Relaxed surfaces of Pd9Te4 (P21/c)

Miller indices refer to the conventional cell with roughly a = 7.5 Å, b = 13.9 Å, c = 8.8 Å, beta = 92.0°. A slab's termination, or an adsorbate's site, needn't be the most stable one. Unless it was free, the lattice is the bulk crystal's, which may come from another functional.

A (110) slab with C added as an adsorbate (1 C, 72 Pd and 32 Te atoms), relaxed in RPBE with the first 52 atoms held:
105
Lattice="9.1146 0 0 0.2118 16.2231 0 0 0 27.4664" pbc="T T F"
Te 1.015 2.314 6.116
Pd 2.998 4.021 6.372
Te 5.76 10.836 6.351
Pd 3.416 1.154 6.479
Te 5.452 2.962 6.616
Te 3.235 6.74 6.751
Pd 8.248 11.6 7.015
Pd 6.045 13.47 6.981
Te 7.727 6.728 7.07
Pd 0.83 8.236 7.075
Pd 3.63 12.138 7.233
Pd 6.066 0.506 7.331
Pd 8.006 2.895 7.498
Pd 0.736 5.289 7.589
Te 3.655 14.802 7.559
Te 8.191 14.862 7.643
Pd 1.08 0.13 7.81
Pd 3.887 9.336 7.787
Te 1.476 10.733 7.797
Pd 7.196 9.173 7.954
Pd 1.258 13.418 8.206
Pd 5.417 7.068 8.527
Pd 1.564 2.77 8.782
Pd 3.77 4.77 8.908
Pd 3.673 0.883 9.247
Pd 2.295 7.233 9.161
Pd 5.679 2.806 9.283
Pd 7.728 12.852 9.375
Pd 5.755 14.959 9.399
Pd 7.891 0.81 9.522
Pd 8.304 6.62 9.868
Pd 3.018 11.565 10.032
Pd 5.718 10.412 10.124
Pd 8.229 3.67 10.191
Pd 2.963 14.621 10.306
Te 1.408 4.982 10.375
Te 5.965 5.291 10.54
Te 8.247 9.229 10.547
Te 1.39 0.854 10.752
Te 3.379 8.946 10.788
Te 5.637 0.811 11.121
Te 0.828 12.891 11.07
Te 5.385 12.938 11.095
Pd 3.361 2.989 11.183
Pd 5.993 7.9 11.436
Pd 3.672 6.174 11.527
Pd 7.575 14.538 11.618
Pd 1.129 7.476 11.778
Pd 7.681 11.533 11.947
Pd 8.166 1.119 12.339
Pd 6.203 3.258 12.255
Pd 1.408 10.494 12.321
Pd 1.149 15.024 12.623
Pd 7.926 5.738 12.691
Pd 3.182 12.899 12.731
Pd 5.132 10.384 12.895
Pd 1.66 4.724 13.058
Pd 1.736 1.722 13.269
Pd 8.07 8.813 13.269
Pd 3.22 8.343 13.576
Te 3.597 15.443 13.741
Te 3.946 3.454 13.827
Pd 5.95 13.051 13.762
Te 8.496 3.321 13.969
Te 5.741 7.122 14.047
Te 8.026 15.365 14.204
Te 0.884 7.02 14.397
Te 3.218 10.937 14.632
Te 7.771 11.156 14.613
Pd 0.935 12.56 14.606
Pd 6.533 1.663 14.84
Pd 6.25 4.628 14.932
Pd 3.369 5.817 15.206
Pd 1.401 15.936 15.319
Pd 3.686 1.381 15.376
Pd 0.91 9.542 15.371
Pd 5.93 9.397 15.467
Pd 5.635 15.338 15.463
Pd 3.541 13.473 15.627
Pd 1.627 3.317 15.653
Pd 7.66 13.401 16.044
Pd 8.085 3.094 16.749
Pd 5.512 6.728 16.945
Pd 8.18 16.071 17.04
C 3.474 6.569 17.132
Pd 1.437 6.768 17.096
Pd 8.045 8.07 17.114
Pd 3.498 8.642 17.1
Pd 2.339 11.315 17.165
Pd 5.331 11.734 17.164
Pd 1.103 13.946 17.285
Te 5.624 1.223 17.411
Pd 8.19 10.925 17.411
Te 1.016 1.385 17.48
Pd 3.389 15.844 17.45
Pd 5.658 4.021 17.717
Pd 3.339 2.522 18.027
Te 7.899 5.511 17.971
Pd 5.899 14.576 18.133
Pd 1.108 4.238 18.232
Te 5.908 9.338 18.186
Te 1.077 9.268 18.313
Te 3.521 13.383 18.439
Te 8.112 13.297 18.697
Te 3.507 5.087 18.869

A (110) slab with C added as an adsorbate (1 C, 72 Pd and 32 Te atoms), relaxed in RPBE with the first 52 atoms held:
105
Lattice="9.1146 0 0 0.2118 16.2231 0 0 0 27.4664" pbc="T T F"
Te 1.015 2.314 6.116
Pd 2.998 4.021 6.372
Te 5.76 10.836 6.351
Pd 3.416 1.154 6.479
Te 5.452 2.962 6.616
Te 3.235 6.74 6.751
Pd 8.248 11.6 7.015
Pd 6.045 13.47 6.981
Te 7.727 6.728 7.07
Pd 0.83 8.236 7.075
Pd 3.63 12.138 7.233
Pd 6.066 0.506 7.331
Pd 8.006 2.895 7.498
Pd 0.736 5.289 7.589
Te 3.655 14.802 7.559
Te 8.191 14.862 7.643
Pd 1.08 0.13 7.81
Pd 3.887 9.336 7.787
Te 1.476 10.733 7.797
Pd 7.196 9.173 7.954
Pd 1.258 13.418 8.206
Pd 5.417 7.068 8.527
Pd 1.564 2.77 8.782
Pd 3.77 4.77 8.908
Pd 3.673 0.883 9.247
Pd 2.295 7.233 9.161
Pd 5.679 2.806 9.283
Pd 7.728 12.852 9.375
Pd 5.755 14.959 9.399
Pd 7.891 0.81 9.522
Pd 8.304 6.62 9.868
Pd 3.018 11.565 10.032
Pd 5.718 10.412 10.124
Pd 8.229 3.67 10.191
Pd 2.963 14.621 10.306
Te 1.408 4.982 10.375
Te 5.965 5.291 10.54
Te 8.247 9.229 10.547
Te 1.39 0.854 10.752
Te 3.379 8.946 10.788
Te 5.637 0.811 11.121
Te 0.828 12.891 11.07
Te 5.385 12.938 11.095
Pd 3.361 2.989 11.183
Pd 5.993 7.9 11.436
Pd 3.672 6.174 11.527
Pd 7.575 14.538 11.618
Pd 1.129 7.476 11.778
Pd 7.681 11.533 11.947
Pd 8.166 1.119 12.339
Pd 6.203 3.258 12.255
Pd 1.408 10.494 12.321
Pd 7.971 5.694 12.649
Pd 1.13 15.02 12.668
Pd 3.141 12.889 12.751
Pd 5.206 10.358 13.018
Pd 1.719 4.749 13.097
Pd 1.77 1.701 13.245
Pd 8.11 8.728 13.242
Pd 3.263 8.324 13.556
Te 3.595 15.515 13.697
Pd 5.904 13.108 13.79
Te 8.553 3.295 13.929
Te 3.996 3.531 13.867
Te 5.702 7.048 14.018
Te 7.976 15.377 14.233
Te 1.014 7.049 14.391
Te 7.633 11.099 14.532
Te 3.252 10.946 14.699
Pd 6.547 1.638 14.757
Pd 0.933 12.524 14.782
Pd 6.402 4.65 14.999
Pd 3.726 1.397 15.342
Pd 3.514 5.916 15.388
Pd 0.89 9.547 15.351
Pd 1.396 16.034 15.382
Pd 6.193 9.123 15.507
Pd 1.592 3.24 15.606
Pd 3.445 13.624 15.578
Pd 5.63 15.34 15.586
Pd 7.664 13.415 16.216
Pd 5.16 11.583 16.5
Pd 3.535 8.942 16.584
C 0.33 12.622 16.65
Pd 8.076 2.857 16.791
Pd 1.443 6.938 17.07
Te 7.94 5.581 17.242
Pd 5.528 6.946 17.181
Pd 8.261 16.111 17.212
Te 5.703 1.465 17.375
Pd 8.703 11.038 17.457
Pd 1.219 14.044 17.532
Pd 3.392 15.951 17.473
Te 1.092 1.469 17.64
Pd 8.097 8.274 17.637
Pd 5.799 4.151 17.839
Pd 3.392 2.718 17.881
Pd 1.008 4.331 18.108
Te 3.478 5.389 18.162
Te 5.894 9.626 18.227
Te 3.941 13.402 18.214
Te 1.42 9.309 18.252
Pd 5.925 15.147 18.428
Pd 6.629 12.375 18.725
Te 8.266 14.342 19.36

A (110) slab with C added as an adsorbate (1 C, 72 Pd and 32 Te atoms), relaxed in RPBE with the first 52 atoms held:
105
Lattice="9.1146 0 0 0.2118 16.2231 0 0 0 27.4664" pbc="T T F"
Te 1.015 2.314 6.116
Pd 2.998 4.021 6.372
Te 5.76 10.836 6.351
Pd 3.416 1.154 6.479
Te 5.452 2.962 6.616
Te 3.235 6.74 6.751
Pd 8.248 11.6 7.015
Pd 6.045 13.47 6.981
Te 7.727 6.728 7.07
Pd 0.83 8.236 7.075
Pd 3.63 12.138 7.233
Pd 6.066 0.506 7.331
Pd 8.006 2.895 7.498
Pd 0.736 5.289 7.589
Te 3.655 14.802 7.559
Te 8.191 14.862 7.643
Pd 1.08 0.13 7.81
Pd 3.887 9.336 7.787
Te 1.476 10.733 7.797
Pd 7.196 9.173 7.954
Pd 1.258 13.418 8.206
Pd 5.417 7.068 8.527
Pd 1.564 2.77 8.782
Pd 3.77 4.77 8.908
Pd 3.673 0.883 9.247
Pd 2.295 7.233 9.161
Pd 5.679 2.806 9.283
Pd 7.728 12.852 9.375
Pd 5.755 14.959 9.399
Pd 7.891 0.81 9.522
Pd 8.304 6.62 9.868
Pd 3.018 11.565 10.032
Pd 5.718 10.412 10.124
Pd 8.229 3.67 10.191
Pd 2.963 14.621 10.306
Te 1.408 4.982 10.375
Te 5.965 5.291 10.54
Te 8.247 9.229 10.547
Te 1.39 0.854 10.752
Te 3.379 8.946 10.788
Te 5.637 0.811 11.121
Te 0.828 12.891 11.07
Te 5.385 12.938 11.095
Pd 3.361 2.989 11.183
Pd 5.993 7.9 11.436
Pd 3.672 6.174 11.527
Pd 7.575 14.538 11.618
Pd 1.129 7.476 11.778
Pd 7.681 11.533 11.947
Pd 8.166 1.119 12.339
Pd 6.203 3.258 12.255
Pd 1.408 10.494 12.321
Pd 1.239 15.106 12.574
Pd 7.895 5.759 12.671
Pd 3.181 12.859 12.746
Pd 5.117 10.525 12.951
Pd 1.624 4.816 13.081
Pd 1.731 1.726 13.258
Pd 8.016 8.791 13.257
Pd 3.406 8.261 13.453
Pd 5.983 13.254 13.718
Te 3.708 15.344 13.739
Te 3.839 3.443 13.876
Te 8.496 3.365 13.9
Pd 0.506 12.707 13.998
Te 5.808 7.206 14.153
Te 8.118 15.315 14.202
Te 1.044 7.212 14.474
Te 3.138 10.95 14.686
Te 7.45 11.197 14.679
Pd 6.517 1.723 14.828
Pd 6.072 4.687 14.833
Pd 0.647 9.976 15.197
Pd 1.457 15.896 15.314
Pd 3.686 1.235 15.381
Pd 3.217 5.734 15.412
Pd 1.59 3.228 15.641
Pd 5.59 9.466 15.596
Pd 5.732 15.304 15.596
Pd 3.11 13.489 15.667
Pd 7.932 13.448 16.155
Pd 2.861 8.611 16.312
Pd 8.06 3.599 16.57
Pd 5.107 7.038 16.956
Pd 1.059 6.521 17.199
Pd 3.889 11.136 17.303
Pd 1.078 11.975 17.289
Te 6.089 1.917 17.404
Te 1.187 1.272 17.534
Pd 7.712 7.978 17.461
Pd 7.518 10.866 17.515
C 5.499 15.291 17.541
Pd 3.605 15.662 17.6
Pd 5.726 4.496 17.718
Pd 3.555 2.565 17.829
Te 0.814 9.322 17.915
Pd 5.557 13.38 17.869
Pd 0.908 14.825 17.875
Pd 7.307 15.676 18.078
Te 3.296 5.335 18.225
Pd 1.075 3.89 18.321
Te 5.499 9.3 18.342
Te 8.032 5.545 18.524
Te 2.932 13.195 18.759
Te 8.164 13.143 18.898

A (110) slab with C added as an adsorbate (1 C, 72 Pd and 32 Te atoms), relaxed in RPBE with the first 52 atoms held:
105
Lattice="9.1146 0 0 0.2118 16.2231 0 0 0 27.4664" pbc="T T F"
Te 1.015 2.314 6.116
Pd 2.998 4.021 6.372
Te 5.76 10.836 6.351
Pd 3.416 1.154 6.479
Te 5.452 2.962 6.616
Te 3.235 6.74 6.751
Pd 8.248 11.6 7.015
Pd 6.045 13.47 6.981
Te 7.727 6.728 7.07
Pd 0.83 8.236 7.075
Pd 3.63 12.138 7.233
Pd 6.066 0.506 7.331
Pd 8.006 2.895 7.498
Pd 0.736 5.289 7.589
Te 3.655 14.802 7.559
Te 8.191 14.862 7.643
Pd 1.08 0.13 7.81
Pd 3.887 9.336 7.787
Te 1.476 10.733 7.797
Pd 7.196 9.173 7.954
Pd 1.258 13.418 8.206
Pd 5.417 7.068 8.527
Pd 1.564 2.77 8.782
Pd 3.77 4.77 8.908
Pd 3.673 0.883 9.247
Pd 2.295 7.233 9.161
Pd 5.679 2.806 9.283
Pd 7.728 12.852 9.375
Pd 5.755 14.959 9.399
Pd 7.891 0.81 9.522
Pd 8.304 6.62 9.868
Pd 3.018 11.565 10.032
Pd 5.718 10.412 10.124
Pd 8.229 3.67 10.191
Pd 2.963 14.621 10.306
Te 1.408 4.982 10.375
Te 5.965 5.291 10.54
Te 8.247 9.229 10.547
Te 1.39 0.854 10.752
Te 3.379 8.946 10.788
Te 5.637 0.811 11.121
Te 0.828 12.891 11.07
Te 5.385 12.938 11.095
Pd 3.361 2.989 11.183
Pd 5.993 7.9 11.436
Pd 3.672 6.174 11.527
Pd 7.575 14.538 11.618
Pd 1.129 7.476 11.778
Pd 7.681 11.533 11.947
Pd 8.166 1.119 12.339
Pd 6.203 3.258 12.255
Pd 1.408 10.494 12.321
Pd 1.172 15.081 12.579
Pd 7.953 5.72 12.676
Pd 3.236 12.912 12.753
Pd 5.08 10.411 12.88
Pd 1.666 4.686 13.083
Pd 8.031 8.778 13.232
Pd 1.76 1.617 13.282
Pd 3.192 8.337 13.614
Te 3.694 15.509 13.655
Pd 6.016 13.072 13.818
Te 8.48 3.27 13.946
Te 3.922 3.423 13.882
Te 5.578 7.019 13.977
Pd 0.741 12.659 14.167
Te 7.776 15.426 14.181
Te 0.941 6.999 14.388
Te 3.263 10.949 14.71
Te 7.663 11.097 14.68
Pd 6.394 1.637 14.752
Pd 6.306 4.653 14.961
Pd 3.341 5.811 15.337
Pd 0.719 9.489 15.337
Pd 3.62 1.31 15.425
Pd 5.901 9.216 15.37
Pd 1.274 15.64 15.356
Pd 1.461 3.132 15.637
Pd 5.51 15.209 15.638
Pd 3.176 13.609 15.664
C 1.042 13.674 15.968
Pd 8.01 13.47 16.146
Pd 5.227 11.758 16.524
Pd 3.285 9.116 16.685
Pd 7.924 2.872 16.785
Pd 1.45 11.759 16.827
Pd 8.081 16.206 17.005
Pd 1.353 7.027 17.082
Pd 5.291 6.963 17.052
Te 7.778 5.587 17.188
Te 5.551 1.443 17.431
Pd 7.885 8.232 17.396
Pd 3.289 15.984 17.623
Te 0.918 1.452 17.75
Pd 5.609 4.169 17.742
Pd 7.862 11.037 17.656
Pd 3.223 2.722 17.901
Pd 1.005 14.33 17.882
Pd 0.846 4.372 18.063
Te 5.619 9.497 18.107
Te 3.298 5.403 18.151
Te 0.992 9.473 18.246
Te 3.792 13.452 18.334
Pd 5.918 15.021 18.386
Te 7.866 13.397 18.964

A (110) slab (72 Pd and 32 Te atoms), relaxed in RPBE with the first 52 atoms held:
104
Lattice="9.1146 0 0 0.2118 16.2231 0 0 0 27.4664" pbc="T T F"
Te 1.015 2.314 6.116
Pd 2.998 4.021 6.372
Te 5.76 10.836 6.351
Pd 3.416 1.154 6.479
Te 5.452 2.962 6.616
Te 3.235 6.74 6.751
Pd 8.248 11.6 7.015
Pd 6.045 13.47 6.981
Te 7.727 6.728 7.07
Pd 0.83 8.236 7.075
Pd 3.63 12.138 7.233
Pd 6.066 0.506 7.331
Pd 8.006 2.895 7.498
Pd 0.736 5.289 7.589
Te 3.655 14.802 7.559
Te 8.191 14.862 7.643
Pd 1.08 0.13 7.81
Pd 3.887 9.336 7.787
Te 1.476 10.733 7.797
Pd 7.196 9.173 7.954
Pd 1.258 13.418 8.206
Pd 5.417 7.068 8.527
Pd 1.564 2.77 8.782
Pd 3.77 4.77 8.908
Pd 3.673 0.883 9.247
Pd 2.295 7.233 9.161
Pd 5.679 2.806 9.283
Pd 7.728 12.852 9.375
Pd 5.755 14.959 9.399
Pd 7.891 0.81 9.522
Pd 8.304 6.62 9.868
Pd 3.018 11.565 10.032
Pd 5.718 10.412 10.124
Pd 8.229 3.67 10.191
Pd 2.963 14.621 10.306
Te 1.408 4.982 10.375
Te 5.965 5.291 10.54
Te 8.247 9.229 10.547
Te 1.39 0.854 10.752
Te 3.379 8.946 10.788
Te 5.637 0.811 11.121
Te 0.828 12.891 11.07
Te 5.385 12.938 11.095
Pd 3.361 2.989 11.183
Pd 5.993 7.9 11.436
Pd 3.672 6.174 11.527
Pd 7.575 14.538 11.618
Pd 1.129 7.476 11.778
Pd 7.681 11.533 11.947
Pd 8.166 1.119 12.339
Pd 6.203 3.258 12.255
Pd 1.408 10.494 12.321
Pd 7.943 5.728 12.625
Pd 1.158 15.025 12.645
Pd 3.232 12.932 12.731
Pd 5.123 10.386 12.947
Pd 1.666 4.729 13.089
Pd 1.771 1.712 13.233
Pd 8.086 8.774 13.25
Pd 3.219 8.356 13.58
Te 3.62 15.522 13.7
Te 3.954 3.506 13.829
Pd 5.976 13.037 13.811
Te 8.498 3.299 13.903
Te 5.647 7.136 14.024
Te 8.03 15.359 14.226
Te 0.998 7.026 14.418
Pd 0.915 12.604 14.433
Te 7.823 11.15 14.604
Te 3.266 11.035 14.722
Pd 6.512 1.703 14.793
Pd 6.312 4.668 14.877
Pd 3.437 5.823 15.279
Pd 1.415 16.031 15.34
Pd 3.678 1.423 15.374
Pd 0.851 9.548 15.356
Pd 6.14 9.292 15.456
Pd 5.631 15.36 15.452
Pd 1.394 3.087 15.645
Pd 3.404 13.62 15.62
Pd 7.76 13.379 16.071
Pd 3.5 9.171 16.681
Pd 5.172 11.686 16.801
Pd 7.969 2.753 17.008
Pd 8.019 16.062 17.015
Te 7.722 5.473 17.118
Pd 5.325 6.957 17.085
Pd 1.613 7.117 17.066
Pd 1.865 11.597 17.076
Te 5.546 1.362 17.429
Pd 8.025 8.087 17.421
Pd 8.04 10.905 17.517
Pd 1.042 14.254 17.48
Pd 3.494 15.902 17.504
Pd 5.532 4.078 17.584
Te 0.954 1.225 17.659
Pd 3.131 2.7 17.892
Pd 0.894 4.521 17.926
Pd 5.87 14.328 18.02
Te 5.787 9.404 18.187
Te 3.364 5.398 18.286
Te 1.074 9.395 18.315
Te 3.448 13.357 18.386
Te 8.116 13.271 18.774

A (110) slab (72 Pd and 32 Te atoms), relaxed in r2SCAN with the first 46 atoms held:
104
Lattice="8.9555 0 0 0.2071 15.9623 0 0 0 27.2538" pbc="T T F"
Pd 7.758 0.796 10.717
Pd 8.16 6.516 11.054
Pd 2.962 11.381 11.218
Pd 5.62 10.242 11.302
Pd 8.079 3.611 11.367
Pd 2.912 14.379 11.484
Te 1.385 4.898 11.555
Te 5.863 5.206 11.719
Te 8.118 9.086 11.715
Te 1.363 0.844 11.922
Te 3.322 8.804 11.963
Te 0.798 12.692 12.237
Te 5.522 0.796 12.295
Pd 3.306 2.949 12.349
Te 5.276 12.725 12.255
Pd 5.882 7.776 12.594
Pd 3.601 6.079 12.684
Pd 7.44 14.301 12.776
Pd 1.114 7.365 12.93
Pd 7.541 11.343 13.095
Pd 6.1 3.199 13.401
Pd 8.021 1.096 13.485
Pd 1.379 10.33 13.473
Pd 7.784 5.632 13.781
Pd 1.142 14.866 13.769
Pd 3.063 12.763 13.853
Pd 1.622 4.619 14.159
Pd 8.049 8.597 14.324
Pd 1.723 1.661 14.477
Pd 5.562 9.883 14.57
Pd 3.281 8.186 14.66
Pd 5.856 13.014 14.905
Te 3.887 3.237 14.999
Te 8.364 3.271 15.017
Te 3.641 15.167 14.959
Te 5.84 7.158 15.291
Te 7.8 15.118 15.331
Te 1.044 6.876 15.539
Te 3.299 10.756 15.535
Te 7.777 11.064 15.699
Pd 6.251 1.584 15.77
Pd 1.084 12.351 15.887
Pd 6.201 4.581 16.035
Pd 3.543 5.721 15.952
Pd 1.002 9.446 16.199
Pd 1.404 15.166 16.537
Pd 2.131 3.269 7.478
Te 5.661 10.418 7.539
Pd 3.377 0.81 7.82
Te 4.806 3.028 7.811
Te 7.581 6.616 7.776
Te 3.04 6.655 7.893
Te 8.732 2.184 8.014
Pd 8.055 11.168 8.399
Pd 5.924 12.946 8.363
Pd 6.161 0.909 8.549
Pd 0.697 8.066 8.479
Pd 3.567 11.718 8.478
Pd 7.132 4.197 8.747
Pd 0.722 5.309 8.761
Te 3.556 14.338 8.789
Te 7.945 14.558 8.846
Pd 3.964 8.972 9.081
Te 1.452 10.453 9.082
Pd 6.986 8.768 9.233
Pd 1.266 15.96 9.194
Pd 5.438 6.496 9.435
Pd 1.192 13.106 9.413
Pd 3.48 4.538 9.567
Pd 1.405 2.651 10.044
Pd 2.36 7.032 10.381
Pd 5.681 14.797 10.447
Pd 3.606 0.888 10.478
Pd 5.497 2.843 10.531
Pd 7.574 12.601 10.61
Pd 1.588 3.362 16.644
Pd 3.665 13.119 16.723
Pd 3.482 1.166 16.807
Pd 5.557 15.075 16.775
Pd 6.803 8.931 16.873
Pd 7.758 13.311 17.21
Pd 5.683 11.425 17.687
Pd 7.97 2.856 17.841
Pd 3.725 9.466 17.818
Pd 2.176 7.195 18.02
Pd 7.896 0.003 18.06
Te 7.71 5.51 18.172
Pd 5.198 6.99 18.173
Te 1.218 1.405 18.408
Te 5.607 1.624 18.465
Pd 8.441 10.654 18.493
Pd 2.031 11.766 18.507
Pd 3.001 15.053 18.704
Pd 5.595 4.245 18.775
Pd 8.466 7.896 18.775
Pd 3.239 3.016 18.89
Pd 1.107 4.795 18.855
Te 0.43 13.778 19.24
Te 6.123 9.308 19.361
Te 4.356 12.935 19.443
Pd 5.785 15.153 19.434
Te 1.581 9.347 19.478
Te 3.502 5.545 19.715
Pd 7.032 12.693 19.775

A (110) slab (72 Pd and 32 Te atoms), relaxed in r2SCAN with the first 52 atoms held:
104
Lattice="8.9555 0 0 0.2071 15.9623 0 0 0 27.2538" pbc="T T F"
Pd 2.131 3.269 6.228
Te 5.661 10.418 6.289
Te 7.581 6.616 6.526
Pd 3.377 0.81 6.57
Te 4.806 3.028 6.561
Te 3.04 6.655 6.643
Te 8.732 2.184 6.764
Pd 8.055 11.168 7.149
Pd 5.924 12.946 7.113
Pd 0.697 8.066 7.229
Pd 3.567 11.718 7.228
Pd 6.161 0.909 7.299
Pd 7.132 4.197 7.497
Pd 0.722 5.309 7.511
Te 3.556 14.338 7.539
Te 7.945 14.558 7.596
Pd 3.964 8.972 7.831
Te 1.452 10.453 7.832
Pd 1.266 15.96 7.944
Pd 6.986 8.768 7.983
Pd 5.438 6.496 8.185
Pd 1.192 13.106 8.163
Pd 3.48 4.538 8.317
Pd 1.405 2.651 8.794
Pd 2.36 7.032 9.131
Pd 3.606 0.888 9.228
Pd 5.681 14.797 9.197
Pd 5.497 2.843 9.281
Pd 7.574 12.601 9.36
Pd 7.758 0.796 9.467
Pd 8.16 6.516 9.804
Pd 2.962 11.381 9.968
Pd 8.079 3.611 10.117
Pd 5.62 10.242 10.052
Pd 2.912 14.379 10.234
Te 1.385 4.898 10.305
Te 5.863 5.206 10.469
Te 8.118 9.086 10.465
Te 1.363 0.844 10.672
Te 3.322 8.804 10.713
Te 5.522 0.796 11.045
Te 0.798 12.692 10.987
Te 5.276 12.725 11.005
Pd 3.306 2.949 11.099
Pd 5.882 7.776 11.344
Pd 3.601 6.079 11.434
Pd 7.44 14.301 11.526
Pd 1.114 7.365 11.68
Pd 7.541 11.343 11.845
Pd 8.021 1.096 12.235
Pd 6.1 3.199 12.151
Pd 1.379 10.33 12.223
Pd 7.793 5.642 12.516
Pd 1.137 14.786 12.539
Pd 3.174 12.726 12.631
Pd 4.985 10.221 12.794
Pd 1.635 4.667 12.976
Pd 1.729 1.695 13.116
Pd 7.943 8.63 13.136
Pd 3.138 8.235 13.487
Te 3.553 15.284 13.56
Te 3.888 3.476 13.706
Pd 5.871 12.797 13.702
Te 8.354 3.254 13.775
Te 5.533 7.023 13.894
Te 7.891 15.112 14.085
Te 0.938 6.92 14.282
Pd 0.905 12.407 14.284
Te 7.69 10.97 14.47
Pd 6.393 1.667 14.624
Te 3.22 10.873 14.607
Pd 6.204 4.598 14.75
Pd 3.624 1.405 15.201
Pd 3.352 5.739 15.158
Pd 0.841 9.415 15.201
Pd 1.377 15.803 15.186
Pd 5.978 9.178 15.272
Pd 5.528 15.1 15.271
Pd 1.402 3.085 15.467
Pd 3.315 13.435 15.468
Pd 7.658 13.184 15.896
Pd 3.408 9.032 16.53
Pd 5.079 11.539 16.592
Pd 7.841 2.752 16.745
Pd 7.866 15.84 16.796
Pd 5.232 6.873 16.878
Pd 1.54 7.015 16.877
Pd 1.794 11.453 16.89
Te 7.599 5.436 16.974
Pd 7.871 8.019 17.177
Te 5.449 1.359 17.253
Pd 7.894 10.768 17.309
Pd 1.016 14.076 17.296
Pd 3.435 15.677 17.302
Pd 5.461 4.029 17.418
Te 0.931 1.237 17.491
Pd 3.091 2.681 17.658
Pd 0.883 4.442 17.729
Pd 5.768 14.125 17.793
Te 5.67 9.293 17.991
Te 3.309 5.339 18.065
Te 1.052 9.272 18.138
Te 3.384 13.17 18.202
Te 7.97 13.085 18.581

A (110) slab with O added as an adsorbate (1 O, 72 Pd and 32 Te atoms), relaxed in r2SCAN with the first 52 atoms held:
105
Lattice="8.9555 0 0 0.2071 15.9623 0 0 0 27.2538" pbc="T T F"
Pd 2.131 3.269 6.228
Te 5.661 10.418 6.289
Te 7.581 6.616 6.526
Pd 3.377 0.81 6.57
Te 4.806 3.028 6.561
Te 3.04 6.655 6.643
Te 8.732 2.184 6.764
Pd 8.055 11.168 7.149
Pd 5.924 12.946 7.113
Pd 0.697 8.066 7.229
Pd 3.567 11.718 7.228
Pd 6.161 0.909 7.299
Pd 7.132 4.197 7.497
Pd 0.722 5.309 7.511
Te 3.556 14.338 7.539
Te 7.945 14.558 7.596
Pd 3.964 8.972 7.831
Te 1.452 10.453 7.832
Pd 1.266 15.96 7.944
Pd 6.986 8.768 7.983
Pd 5.438 6.496 8.185
Pd 1.192 13.106 8.163
Pd 3.48 4.538 8.317
Pd 1.405 2.651 8.794
Pd 2.36 7.032 9.131
Pd 3.606 0.888 9.228
Pd 5.681 14.797 9.197
Pd 5.497 2.843 9.281
Pd 7.574 12.601 9.36
Pd 7.758 0.796 9.467
Pd 8.16 6.516 9.804
Pd 2.962 11.381 9.968
Pd 8.079 3.611 10.117
Pd 5.62 10.242 10.052
Pd 2.912 14.379 10.234
Te 1.385 4.898 10.305
Te 5.863 5.206 10.469
Te 8.118 9.086 10.465
Te 1.363 0.844 10.672
Te 3.322 8.804 10.713
Te 5.522 0.796 11.045
Te 0.798 12.692 10.987
Te 5.276 12.725 11.005
Pd 3.306 2.949 11.099
Pd 5.882 7.776 11.344
Pd 3.601 6.079 11.434
Pd 7.44 14.301 11.526
Pd 1.114 7.365 11.68
Pd 7.541 11.343 11.845
Pd 8.021 1.096 12.235
Pd 6.1 3.199 12.151
Pd 1.379 10.33 12.223
Pd 7.834 5.599 12.535
Pd 3.159 12.694 12.646
Pd 1.125 14.782 12.567
Pd 5.013 10.238 12.777
Pd 1.637 4.689 12.934
Pd 7.926 8.632 13.119
Pd 1.687 1.76 13.176
Pd 3.164 8.23 13.438
Te 3.496 15.24 13.641
Te 3.855 3.43 13.713
Pd 5.87 12.822 13.686
Te 8.403 3.235 13.844
Te 5.581 6.959 13.866
Te 7.882 15.111 14.094
Te 0.924 6.924 14.259
Pd 0.915 12.37 14.342
Te 7.665 10.961 14.469
Te 3.281 10.805 14.642
Pd 6.419 1.64 14.707
Pd 6.195 4.547 14.665
Pd 3.394 5.855 15.084
Pd 0.888 9.442 15.064
Pd 3.603 1.368 15.222
Pd 5.928 9.124 15.228
Pd 1.337 15.848 15.232
Pd 5.538 15.06 15.315
Pd 1.682 3.522 15.514
Pd 3.357 13.338 15.483
Pd 7.634 13.148 15.899
Pd 3.381 8.667 16.372
Pd 8.158 2.805 16.567
Pd 5.113 11.44 16.636
Pd 1.108 6.073 16.755
Pd 7.921 15.83 16.818
Pd 5.343 6.64 16.877
Pd 1.904 11.261 16.919
Pd 7.889 7.866 16.952
Pd 5.51 3.709 17.143
Pd 7.992 10.623 17.229
Pd 1.023 13.919 17.218
Te 5.406 1.061 17.32
Te 7.59 5.285 17.314
Pd 3.374 15.538 17.331
Pd 3.111 2.448 17.711
Te 0.934 1.05 17.767
Te 3.321 5.047 17.848
Te 1.153 8.874 17.873
Te 5.706 9.11 17.913
Pd 5.802 14.067 17.858
Te 3.413 13.043 18.218
Pd 0.899 3.817 18.44
Te 8.002 12.899 18.546
O 8.122 4.847 19.085
